Relaxed structures from a DFT study of the reaction NH3(g) → NH2* + H* (dissociative adsorption; NH2 goes to the Ga atom and H to the N atom) at two bonded surface atoms (bare Ga and bare N) on clean GaN(10-10), strained by −3.0% in its plane

They can include metastable forms and reference structures, such as a clean host or a free molecule. Learned potentials proposed many of the starting structures, and made any amorphous part.

A slab (Ga48H19N49), relaxed in r2SCAN+rVV10 with the first 48 atoms held:
116
Lattice="12.3264 0 0 0 10.0378 0 0 0 22.5" pbc="T T F"
H 0 4.526 6
H 3.082 4.526 6
H 6.163 4.526 6
H 9.245 4.526 6
H 0 9.545 6
H 3.082 9.545 6
H 6.163 9.545 6
H 9.245 9.545 6
H 0 2.208 6.532
H 3.082 2.208 6.532
H 6.163 2.208 6.532
H 9.245 2.208 6.532
H 0 7.226 6.532
H 3.082 7.226 6.532
H 6.163 7.226 6.532
H 9.245 7.226 6.532
Ga 0 0 7.491
Ga 3.082 0 7.491
Ga 6.163 0 7.491
Ga 9.245 0 7.491
N 0 1.891 7.491
N 3.082 1.891 7.491
N 6.163 1.891 7.491
N 9.245 1.891 7.491
Ga 0 5.019 7.491
Ga 3.082 5.019 7.491
Ga 6.163 5.019 7.491
Ga 9.245 5.019 7.491
N 0 6.91 7.491
N 3.082 6.91 7.491
N 6.163 6.91 7.491
N 9.245 6.91 7.491
Ga 1.541 2.509 8.427
Ga 4.622 2.509 8.427
Ga 7.704 2.509 8.427
Ga 10.786 2.509 8.427
N 1.541 4.4 8.427
N 4.622 4.4 8.427
N 7.704 4.4 8.427
N 10.786 4.4 8.427
Ga 1.541 7.528 8.427
Ga 4.622 7.528 8.427
Ga 7.704 7.528 8.427
Ga 10.786 7.528 8.427
N 1.541 9.419 8.427
N 4.622 9.419 8.427
N 7.704 9.419 8.427
N 10.786 9.419 8.427
N 1.551 1.878 10.248
N 4.622 1.874 10.242
N 7.694 1.878 10.248
N 10.786 1.873 10.241
N 1.539 6.892 10.241
N 4.622 6.891 10.241
N 7.706 6.892 10.241
N 10.786 6.894 10.244
Ga 1.543 4.963 10.281
Ga 4.622 4.963 10.28
Ga 7.702 4.963 10.281
Ga 10.785 4.967 10.281
Ga 1.541 9.992 10.28
Ga 4.622 9.991 10.276
Ga 7.703 9.992 10.28
Ga 10.786 9.986 10.283
Ga 0.003 2.491 11.181
Ga 3.098 2.49 11.214
Ga 6.147 2.49 11.214
Ga 9.242 2.491 11.181
Ga 0.001 7.51 11.185
Ga 3.081 7.505 11.181
Ga 6.164 7.505 11.181
Ga 9.244 7.51 11.185
N -0.001 4.398 11.262
N 3.082 4.397 11.258
N 6.163 4.397 11.258
N 9.245 4.398 11.262
N 0.002 9.416 11.265
N 3.085 9.412 11.259
N 6.16 9.412 11.259
N 9.242 9.416 11.265
N 3.108 1.867 13.076
N 6.137 1.867 13.075
N 9.248 1.858 13.056
N 12.323 1.858 13.056
N 0.001 6.88 13.063
N 3.074 6.873 13.052
N 6.171 6.873 13.052
N 9.244 6.88 13.063
Ga 0.004 4.97 13.18
Ga 3.101 4.954 13.175
Ga 6.144 4.954 13.176
Ga 9.24 4.97 13.181
Ga 0.002 9.99 13.185
Ga 3.081 9.996 13.157
Ga 6.164 9.996 13.157
Ga 9.243 9.99 13.185
Ga 1.549 2.634 13.765
Ga 7.696 2.634 13.765
Ga 10.786 2.642 13.786
Ga 4.622 7.617 13.783
Ga 1.544 7.658 13.787
Ga 7.701 7.658 13.788
Ga 10.786 7.655 13.791
Ga 4.622 2.599 14.021
N 1.545 4.409 14.083
N 4.622 4.434 14.103
N 7.699 4.409 14.084
N 10.786 4.42 14.089
N 1.551 9.438 14.097
N 4.622 9.402 14.091
N 7.694 9.438 14.097
N 10.786 9.433 14.095
H 4.623 0.563 15.419
N 4.623 1.562 15.767
H 3.806 1.727 16.345
H 5.443 1.726 16.343

A slab (Ga48H19N49), relaxed in r2SCAN+rVV10 with the first 48 atoms held:
116
Lattice="12.3264 0 0 0 10.0378 0 0 0 22.5" pbc="T T F"
H 0 4.526 6
H 3.082 4.526 6
H 6.163 4.526 6
H 9.245 4.526 6
H 0 9.545 6
H 3.082 9.545 6
H 6.163 9.545 6
H 9.245 9.545 6
H 0 2.208 6.532
H 3.082 2.208 6.532
H 6.163 2.208 6.532
H 9.245 2.208 6.532
H 0 7.226 6.532
H 3.082 7.226 6.532
H 6.163 7.226 6.532
H 9.245 7.226 6.532
Ga 0 0 7.491
Ga 3.082 0 7.491
Ga 6.163 0 7.491
Ga 9.245 0 7.491
N 0 1.891 7.491
N 3.082 1.891 7.491
N 6.163 1.891 7.491
N 9.245 1.891 7.491
Ga 0 5.019 7.491
Ga 3.082 5.019 7.491
Ga 6.163 5.019 7.491
Ga 9.245 5.019 7.491
N 0 6.91 7.491
N 3.082 6.91 7.491
N 6.163 6.91 7.491
N 9.245 6.91 7.491
Ga 1.541 2.509 8.427
Ga 4.622 2.509 8.427
Ga 7.704 2.509 8.427
Ga 10.786 2.509 8.427
N 1.541 4.4 8.427
N 4.622 4.4 8.427
N 7.704 4.4 8.427
N 10.786 4.4 8.427
Ga 1.541 7.528 8.427
Ga 4.622 7.528 8.427
Ga 7.704 7.528 8.427
Ga 10.786 7.528 8.427
N 1.541 9.419 8.427
N 4.622 9.419 8.427
N 7.704 9.419 8.427
N 10.786 9.419 8.427
N 1.549 1.878 10.247
N 4.622 1.873 10.242
N 7.696 1.878 10.247
N 10.786 1.874 10.241
N 1.539 6.891 10.241
N 4.623 6.891 10.241
N 7.706 6.892 10.241
N 10.786 6.895 10.244
Ga 1.543 4.963 10.282
Ga 4.622 4.963 10.281
Ga 7.702 4.964 10.282
Ga 10.786 4.968 10.281
Ga 1.541 9.992 10.28
Ga 4.623 9.989 10.277
Ga 7.704 9.991 10.28
Ga 10.786 9.986 10.284
Ga 0.003 2.492 11.181
Ga 3.096 2.49 11.21
Ga 6.149 2.49 11.21
Ga 9.243 2.491 11.181
Ga 0.001 7.51 11.186
Ga 3.08 7.504 11.182
Ga 6.164 7.504 11.182
Ga 9.243 7.511 11.186
N -0.001 4.398 11.263
N 3.082 4.397 11.26
N 6.163 4.397 11.259
N 9.246 4.398 11.262
N 0.002 9.417 11.267
N 3.083 9.412 11.257
N 6.162 9.411 11.258
N 9.242 9.417 11.267
N 3.102 1.865 13.071
N 6.145 1.865 13.07
N 9.249 1.859 13.057
N 12.323 1.858 13.057
N 0.002 6.882 13.064
N 3.075 6.871 13.054
N 6.169 6.871 13.053
N 9.243 6.882 13.064
Ga 0.005 4.972 13.182
Ga 3.103 4.954 13.18
Ga 6.141 4.954 13.179
Ga 9.24 4.972 13.18
Ga 0.002 9.99 13.187
Ga 3.084 9.993 13.158
Ga 6.159 9.994 13.16
Ga 9.242 9.991 13.187
Ga 1.548 2.636 13.766
Ga 7.698 2.637 13.764
Ga 10.786 2.644 13.785
Ga 4.622 7.634 13.777
Ga 1.546 7.659 13.789
Ga 7.698 7.659 13.789
Ga 10.786 7.656 13.791
Ga 4.624 2.584 13.994
N 1.545 4.411 14.086
N 4.622 4.418 14.105
N 7.7 4.411 14.085
N 10.786 4.421 14.089
N 1.552 9.44 14.102
N 4.621 9.413 14.088
N 7.693 9.44 14.102
N 10.785 9.434 14.096
N 4.633 1.662 15.83
H 3.87 0.989 15.875
H 5.47 1.091 15.927
H 4.573 2.324 16.598
